Relaxed structures: amorphous Si40Hf35Zr25 oxide

A learned potential made each cell by melting and quenching, and DFT then relaxed it at 0 K.

A cell of the glass, with its volume free (Hf12O66Si13Zr8), relaxed in r2SCAN+rVV10:
99
Lattice="10.8959 0 0 0 10.8959 0 0 0 10.8959" pbc="T T T"
O 8.687 0.189 0.05
O 6.801 2.117 0.152
Hf 2.624 2.877 0.192
Si 4.225 9.688 0.193
Zr 3.454 6.184 0.319
O 1.91 7.475 0.319
O 4.829 8.147 0.258
O 5.628 5.463 0.459
O 7.487 7.491 0.481
O 9.34 2.632 0.745
Si 8.895 6.608 0.796
Zr 8.159 9.526 1.178
O 4.533 2.855 1.285
O 2.351 4.559 1.417
O 3.961 10.605 1.484
O 9.773 7.706 1.605
O 8.274 5.385 1.7
Hf 5.694 1.342 1.879
O 2.016 1.876 1.896
O 6.714 10.51 1.861
Hf 6.25 6.526 2.094
Hf 8.869 3.452 2.406
O 4.254 6.681 2.353
O 9.508 9.977 2.614
O 7.182 2.283 2.798
O 10.704 4.308 2.892
O 7.005 8.234 2.938
Hf 0.315 8.52 2.908
Zr 2.713 0.26 3.107
O 2.31 8.771 3.056
Zr 1.923 3.591 3.207
O 0.703 10.725 3.426
O 4.607 0.992 3.531
O 9.551 1.72 3.49
O 0.901 6.611 3.494
Si 10.057 0.232 3.626
O 6.686 5.669 3.833
Hf 3.091 7.076 3.975
O 3.141 4.942 4.118
Si 10.818 5.435 4.12
O 2.503 2.029 4.4
O 8.391 3.726 4.453
O 9.36 6.023 4.567
Zr 6.435 8.904 4.714
Hf 7.672 1.679 4.833
Si 7.925 5.22 4.75
O 10.624 8.524 4.759
O 4.679 7.992 5.042
O 6.555 10.862 5.034
O 0.81 4.543 5.127
O 3.133 10.398 5.121
O 9.399 10.739 5.111
O 5.994 2.689 5.172
Zr 4.303 1.414 5.539
O 2.567 6.806 5.948
Si 10.315 9.585 5.921
O 7.481 7.839 6.02
Hf 2.631 4.765 6.21
O 7.346 5.266 6.305
O 0.722 10.45 6.33
O 3.826 3.152 6.396
Si 2.298 10.251 6.528
O 8.28 2.18 6.63
Zr 5.716 3.77 6.927
O 4.53 5.484 6.85
Si 7.55 6.692 7.156
Hf 4.116 7.464 7.239
O 9.709 8.84 7.192
O 3.006 0.6 7.3
O 5.502 1.47 7.382
O 2.511 8.913 7.424
O 10.758 2.139 7.633
Si 9.208 1.72 7.849
O 1.742 4.084 7.784
O 8.898 6.508 7.958
O 5.183 9.208 7.963
O 9.145 0.134 8.065
O 6.293 6.91 8.167
Si 0.549 3.324 8.513
O 10.245 4.408 8.638
O 0.577 6.803 8.615
Zr 4.513 0.416 8.673
O 6.33 3.923 8.742
Si 9.488 9.579 8.65
Si 10.131 5.979 8.862
O 3.47 7.082 9.095
O 8.592 2.303 9.211
Hf 1.672 8.284 9.403
O 8.124 8.998 9.382
Hf 6.231 8.415 9.512
O 10.825 9.374 9.525
O 4.073 1.934 9.876
O 1.043 2.748 9.936
O 3.041 9.877 9.994
O 3.592 4.465 10.108
O 5.57 10.315 10.284
O 9.641 6.125 10.403
Hf 5.45 3.664 10.455
Si 8.375 1.752 10.691

A cell of the glass, with its volume free (Hf11O64Si13Zr8), relaxed in r2SCAN+rVV10:
96
Lattice="10.7987 0 0 0 10.7987 0 0 0 10.7987" pbc="T T T"
O 2.982 1.934 0.038
Si 8.721 6.183 0.038
O 7.226 6.761 0.276
O 2.796 8.43 0.31
Zr 1.091 7.262 0.526
O 8.745 4.649 0.563
O 6.006 1.465 0.775
O 8.428 2.193 0.928
O 9.762 7.106 0.899
O 5.99 4.025 1.061
O 4.098 10.506 1.102
O 8.425 9.407 1.266
Si 9.718 10.318 1.331
Si 3.159 1.13 1.401
Hf 5.616 6.064 1.533
Si 3.752 8.913 1.534
O 1.728 0.545 1.944
O 4.995 8.029 1.954
O 0.125 9.254 1.979
Zr 9.082 3.417 2.318
O 1.48 6.495 2.308
O 10.734 4.457 2.398
O 3.867 2.031 2.501
Hf 5.794 2.522 2.47
O 9.678 0.626 2.576
Hf 8.77 7.939 2.699
O 2.678 9.061 2.803
Si 1.334 10.034 2.797
O 4.276 5.429 2.914
O 7.297 6.549 3.073
O 7.262 3.854 3.244
Si 0.463 5.683 3.341
O 10.078 6.795 3.633
O 7.315 1.273 3.65
Si 8.606 0.288 3.832
O 8.45 9.505 3.854
O 9.351 2.916 4.294
Si 4.199 5.88 4.423
O 1.136 10.152 4.378
O 4.204 10.634 4.422
O 5.283 2.741 4.539
O 0.996 5.056 4.73
Si 7.228 6.237 4.708
O 3.658 7.42 4.899
O 5.696 5.911 5.06
Hf 2.839 9.389 5.099
Hf 7.199 3.059 5.159
O 9.329 0.598 5.312
O 7.627 7.669 5.326
O 8.079 5.078 5.489
Si 9.91 2.135 5.58
O 3.438 5.007 5.558
Hf 4.528 1.263 5.729
O 0.621 2.36 5.924
O 6.421 1.248 6.332
Hf 1.728 3.996 6.329
O 8.711 2.594 6.635
O 3.284 2.542 6.722
O 3.192 10.54 6.73
Si 8.074 8.047 6.844
O 1.972 8.308 6.846
Zr 3.423 6.755 6.914
O 6.454 3.887 6.981
O 9.652 7.733 6.992
O 7.692 9.545 7.257
O 1.831 5.782 7.437
Hf 8.009 0.678 7.512
O 10.342 4.833 7.498
Hf 8.278 4.904 7.671
O 7.263 6.904 7.732
O 4.624 5.559 8.024
Zr 0.264 6.92 8.086
Si 5.501 4.24 8.246
O 9.825 0.712 8.298
O 4.167 8.088 8.297
O 1.549 3.39 8.407
Zr 2.626 9.494 8.48
Zr 3.001 2.04 8.85
O 1.51 0.425 8.992
O 4.874 2.988 9.02
O 8.738 3.433 9.031
O 4.096 0.158 9.051
O 7.036 1.097 9.2
O 6.688 4.854 9.231
O 9.226 6.132 9.278
Zr 5.781 7.127 9.349
O 0.969 8.318 9.326
Hf 10.686 4.03 9.425
Si 0.017 0.845 9.548
O 6.098 8.965 10.019
O 0.845 5.738 10.066
Hf 5.65 0.013 10.24
O 0.117 2.28 10.281
Zr 7.198 2.99 10.44
O 4.639 6.275 10.683
O 10.331 10.642 10.713

A cell of the glass, with its volume free (Hf11O66Si13Zr9), relaxed in r2SCAN+rVV10:
99
Lattice="10.7428 0 0 0 10.7428 0 0 0 10.7428" pbc="T T T"
O 0.283 0.044 0.441
Si 4.988 3.647 0.438
Hf 7.86 5.572 0.379
O 7.18 7.543 0.368
O 5.88 10.361 0.428
O 6.515 4.218 0.622
O 8.436 10.517 0.663
O 9.587 4.687 0.755
Zr 9.974 8.922 0.844
O 3.962 4.764 1.022
O 3.647 9.296 1.042
O 4.679 2.249 1.18
O 2.248 7.138 1.462
Hf 4.461 0.354 1.607
O 1.01 2.165 1.556
O 10.122 7.022 1.57
Si 10.426 5.493 1.904
Si 0.864 0.376 1.968
O 1.148 4.828 2.208
O 2.46 0.3 2.323
O 8.17 2.445 2.311
O 4.711 7.107 2.333
Zr 6.571 7.712 2.342
O 0.703 9.362 2.316
O 7.481 5.963 2.445
Hf 8.358 0.518 2.611
Zr 3.095 5.66 2.592
Hf 2.626 8.862 2.828
O 8.583 9.075 2.772
O 10.391 0.845 3.017
O 6.384 0.338 3.058
O 9.739 4.843 3.296
Hf 0.398 3.03 3.371
Zr 7.723 3.982 3.442
O 5.699 4.085 3.431
O 4.422 9.807 3.414
O 4.461 1.625 3.887
O 3.124 3.905 3.874
O 2.318 7.14 3.996
Si 5.238 0.211 4.22
Si 4.586 3.224 4.166
O 6.732 8.295 4.398
O 10.114 7.217 4.532
O 1.459 1.928 4.594
O 9.463 2.839 4.623
O 8.414 0.298 4.767
Hf 8.893 8.765 4.818
O 2.115 9.665 4.824
O 0.903 4.412 5.044
O 7.082 2.602 5.19
O 7.928 5.091 5.296
Si 8.472 1.794 5.449
Hf 9.949 5.358 5.498
Hf 1.249 7.92 5.53
O 5.406 6.286 5.628
O 10.493 9.533 5.696
O 4.597 3.498 5.806
Si 6.39 7.583 5.826
O 5.366 10.713 5.783
Zr 1.131 0.344 5.905
Hf 2.386 3.307 5.972
O 3.119 1.302 6.429
Zr 6.386 4.445 6.475
O 7.943 7.695 6.456
O 0.022 6.756 6.843
O 2.662 7.51 6.791
O 9.14 1.7 6.922
Si 4.409 0.494 7.021
O 0.87 2.389 7.067
O 5.631 8.295 7.077
O 9.827 4.362 7.347
O 2.654 4.66 7.441
Hf 4.253 6.787 7.643
Si 10.137 2.79 7.687
O 1.238 10.346 7.746
O 5.383 1.37 7.912
O 7.095 3.327 7.945
O 3.829 10.025 7.908
O 6.04 5.774 7.975
Hf 10.238 6.517 8.713
Zr 6.942 7.769 8.794
Si 2.448 10.081 8.785
Si 6.179 2.386 8.865
Si 2.314 4.8 9.045
O 7.449 9.66 9.105
O 8.32 6.169 9.207
O 10.217 2.437 9.253
O 3.427 5.939 9.384
O 5.053 7.779 9.402
O 0.92 5.503 9.475
O 2.262 8.635 9.489
O 5.03 3.289 9.585
O 2.564 0.58 9.826
O 2.311 3.396 9.801
O 10.117 8.184 9.766
O 7.117 1.511 9.857
Zr 1.102 1.901 10.268
Si 7.203 10.701 10.311
Zr 3.454 7.654 10.685

A cell of the glass, with its volume free (Hf12O66Si13Zr8), relaxed in r2SCAN+rVV10:
99
Lattice="11.1961 0 0 0 11.1961 0 0 0 11.1961" pbc="T T T"
O 9.146 4.699 0.002
Si 7.811 5.733 0.071
Hf 9.266 2.568 0.211
O 2.155 4.657 0.249
Zr 0.022 5.39 0.218
O 7.187 2.691 0.301
Zr 3.433 10.672 0.261
O 7.861 9.821 0.516
O 4.176 8.897 0.592
Hf 6.861 0.586 0.766
O 6.554 5 0.773
O 8.142 7.096 0.82
Hf 0.428 8.956 0.788
O 0.05 11.086 1.194
O 10.926 3.375 1.37
Si 6.307 3.518 1.498
O 4.502 3.741 1.485
Si 3.053 4.512 1.586
O 8.852 1.329 1.749
O 2.744 0.26 2.031
O 10.581 6.028 1.998
O 5.855 1.883 2.069
O 9.962 8.665 2.149
Hf 3.874 7.803 2.167
Hf 7.488 8.466 2.151
O 1.952 8.865 2.166
O 2.193 3.213 2.265
O 3.11 5.923 2.326
O 6.517 10.477 2.347
O 5.794 7.569 2.356
Zr 3.919 1.882 2.648
Si 0.568 3.136 2.745
Hf 10.183 0.262 2.798
O 7.086 3.752 2.956
Si 10.104 7.214 2.958
O 0.12 1.739 3.407
O 8.631 7.057 3.651
Hf 2.366 10.307 3.748
O 4.44 0.274 3.82
O 0.24 10.139 3.84
O 0.565 4.259 3.88
O 3.8 8.834 3.974
O 0.088 7.274 4.078
O 7.301 9.073 4.226
O 8.656 0.199 4.267
O 3.803 2.829 4.326
Zr 6.479 10.945 4.253
Si 7.088 3.242 4.507
O 6.334 1.796 4.86
Hf 0.977 5.798 4.975
O 8.555 2.998 5.147
O 2.266 0.64 5.178
O 6.275 4.434 5.26
Si 0.025 9.551 5.388
O 2.784 6.309 5.501
O 5.665 7.088 5.501
Hf 8.085 7.873 5.56
O 1.613 9.109 5.594
Zr 4.229 1.461 5.698
O 9.913 8.635 5.745
Zr 3.742 7.943 5.791
Zr 9.153 1.222 5.952
O 5.189 10.683 6.004
O 10.85 11.008 6.082
Si 5.975 5.674 6.207
O 0.076 5.377 6.617
O 10.744 2.183 6.756
O 7.217 9.01 6.863
Hf 1.241 0.912 6.983
O 7.445 5.998 6.991
O 4.699 2.711 7.134
O 7.873 0.362 7.176
O 4.828 5.353 7.305
O 3.352 0.372 7.52
O 3.892 8.905 7.512
Si 4.485 10.405 7.491
Zr 10.96 3.895 7.837
Si 7.244 10.236 7.897
O 1.661 2.726 7.956
Si 4.975 3.919 8.129
O 9.09 4.311 8.302
Si 7.701 5.08 8.403
O 6.559 3.937 8.503
O 5.751 10.555 8.498
O 0.711 11.065 8.478
O 8.166 9.664 9.073
O 3.993 3.877 9.398
O 0.584 4.534 9.562
O 7.565 6.062 9.672
Hf 2.203 3.228 9.821
O 10.699 2.117 10.091
Hf 0.48 0.353 10.325
Si 8.756 10.253 10.427
O 8.44 0.685 10.474
O 10.305 9.851 10.493
O 2.252 1.407 10.645
O 1.731 9.904 10.721
O 0.438 7.23 11.033
O 5.125 0.416 11.079

A cell of the glass, with its volume free (Hf12O68Si14Zr8), relaxed in r2SCAN+rVV10:
102
Lattice="10.904 0 0 0 10.904 0 0 0 10.904" pbc="T T T"
O 10.466 2.665 0.625
O 2.227 6.583 0.579
Zr 4.404 6.796 0.57
Hf 0.413 0.678 0.706
O 5.496 4.801 0.67
O 9.83 7.559 0.738
Zr 0.78 8.279 0.734
O 4.798 2.114 0.851
Si 1.788 5.05 0.905
O 7.815 3.368 1.21
O 5.879 7.704 1.234
Zr 5.745 0.298 1.272
O 3.054 4.092 1.252
Si 4.611 3.587 1.442
Hf 7.81 7.936 1.62
O 10.586 9.958 1.762
O 0.585 5.179 1.958
O 2.039 8.752 2.227
O 7.119 9.786 2.248
O 1.378 1.399 2.287
O 4.069 6.222 2.493
O 4.349 10.529 2.512
O 5.316 3.722 2.902
Hf 7.578 4.316 2.889
O 7.815 6.293 2.983
O 6.629 1.27 3.122
Si 10.089 9.831 3.298
O 9.47 3.999 3.384
Si 0.024 4.657 3.399
O 9.021 8.562 3.407
Si 1.748 2.1 3.702
O 9.3 0.209 3.776
Si 1.891 8.918 3.815
O 1.186 3.637 3.879
O 3.335 2.124 3.969
Si 4.361 10.018 4.028
O 4.967 8.519 4.188
O 0.386 9.313 4.234
Zr 7.384 10.578 4.165
O 10.819 6.021 4.328
Hf 4.318 6.683 4.333
Hf 5.261 2.18 4.402
O 2.293 7.479 4.465
O 2.828 10.011 4.548
O 6.928 3.651 4.72
O 0.937 1.253 4.831
O 5.322 0.065 4.925
Zr 9.026 7.195 5.027
O 5.935 5.95 5.35
O 7.79 0.8 5.831
O 7.508 8.605 5.755
Si 6.93 4.725 5.959
O 8.425 5.471 6.031
O 3.309 5.871 6.007
Hf 1.236 6.508 5.984
O 5.208 2.451 6.323
O 10.417 7.592 6.291
Si 0.593 1.34 6.381
O 10.063 2.176 6.605
O 0.589 4.795 6.66
Si 8.482 1.754 6.86
O 7.906 3.29 6.973
O 0.254 10.806 7.024
O 1.774 2.095 7.184
Si 6.827 8.405 7.247
Hf 9.771 4.395 7.404
O 6.06 4.657 7.368
O 5.195 7.989 7.365
O 1.915 7.938 7.512
Zr 4.577 5.97 7.606
Hf 5.91 2.613 8.127
O 7.696 7.363 8.099
O 6.684 9.796 8.125
O 8.01 1.339 8.387
Zr 0.803 9.551 8.42
O 4.889 0.872 8.538
O 2.697 10.538 8.49
Hf 2.994 1.729 8.651
O 9.765 5.733 8.741
O 2.833 5.772 8.658
O 4.173 3.328 8.783
Hf 4.597 9.756 8.834
O 9.702 9.208 8.859
Si 2.254 7.206 8.994
O 10.109 3.168 9.098
Hf 8.15 10.393 9.549
O 7.05 3.756 9.614
O 5.446 6.098 9.59
Hf 9.066 7.314 9.614
O 0.782 7.579 9.623
O 3.464 8.072 9.713
O 1.479 1.898 10.069
Si 0.387 3.141 10.202
Si 6.569 5.147 10.328
O 9.671 0.588 10.417
O 1.153 4.516 10.409
O 1.08 9.987 10.51
Zr 8.51 2.419 10.572
O 7.828 8.802 10.643
O 5.077 10.042 10.642
O 7.228 0.871 10.805
O 7.787 6.085 10.826

A cell of the glass, with its volume free (Hf11O66Si13Zr9), relaxed in r2SCAN+rVV10:
99
Lattice="10.9689 0 0 0 10.9689 0 0 0 10.9689" pbc="T T T"
Hf 2.932 1.553 0.103
Hf 0.123 2.901 0.082
Si 6.168 1.325 0.309
Si 8.255 10.141 0.263
O 6.512 2.921 0.51
Zr 7.907 7.052 0.45
O 7.827 4.939 0.646
O 4.936 5.638 0.638
O 1.618 9.718 0.632
O 7.398 8.929 0.849
O 1.958 3.358 0.897
O 7.502 0.531 0.964
Hf 0.003 8.498 0.998
Si 2.781 8.619 0.956
O 9.728 10.283 1.013
O 4.782 1.072 1.133
O 1.809 7.332 1.347
Zr 2.998 5.142 1.588
O 10.87 1.89 1.956
Hf 6.102 4.812 2.064
O 2.438 1.054 2.206
O 4.328 3.617 2.169
O 3.683 9.037 2.233
O 7.043 6.612 2.393
Zr 9.068 0.891 2.564
O 8.313 2.698 2.579
O 9.945 7.956 2.597
Si 1.062 1.419 3.015
O 4.657 6.043 3.119
Zr 4.334 1.874 3.158
O 1.974 5.085 3.311
O 8.26 10 3.321
O 0.073 0.215 3.69
Si 9.044 8.645 3.705
O 6.137 1.365 3.781
O 6.327 4.209 4.07
Hf 5.945 7.22 4.099
Hf 3.559 9.437 4.138
O 1.433 2.411 4.197
O 5.708 9.294 4.199
O 3.69 0.424 4.524
Hf 7.901 2.993 4.482
O 1.635 9.388 4.486
O 8.045 7.704 4.557
O 8.556 1.086 4.652
O 9.449 4.096 4.848
Hf 6.905 10.768 4.936
O 4.006 3.035 4.958
Zr 2.062 4.164 4.991
O 10.042 9.063 4.99
Si 0.339 10.157 5.015
O 3.968 7.819 5.264
O 6.121 6.292 5.851
Zr 5.382 4.473 5.997
O 0.612 4.823 6.136
O 3.446 5.444 6.104
Si 9.989 4.684 6.261
Hf 3.94 1.312 6.364
O 0.383 10.842 6.447
O 5.862 0.598 6.493
O 7.163 3.477 6.501
Si 3.254 7.031 6.5
O 1.7 7.526 6.544
Zr 8.789 7.965 6.547
O 7.708 9.705 6.549
O 9.215 6.064 6.589
O 2.177 1.908 7.14
O 3.244 10.514 7.108
O 4.565 2.971 7.424
O 9.614 3.649 7.469
O 10.335 8.377 7.617
Si 8.129 3.08 7.801
O 8.203 1.503 7.904
Si 0.89 7.953 7.904
O 3.83 7.432 7.989
Zr 1.452 0.415 8.114
Zr 7.044 10.847 8.272
O 2.346 4.306 8.435
O 4.902 5.03 8.604
O 1.569 9.235 8.631
O 5.66 9.416 8.581
Si 3.882 3.763 8.68
O 0.97 6.666 8.848
Hf 3.765 9.448 8.779
O 7.537 3.821 9.135
Si 1.551 5.307 9.463
O 3.138 0.204 9.621
O 8.38 10.18 9.647
O 6.086 0.925 9.757
Hf 4.776 6.573 9.841
O 6.692 6.957 9.889
O 1.028 1.536 9.977
O 3.915 2.883 10.023
O 0.264 4.615 10.138
O 2.756 5.696 10.494
O 3.758 8.341 10.621
Si 7.826 3.595 10.71
O 9.767 7.535 10.815
O 9.126 2.675 10.857
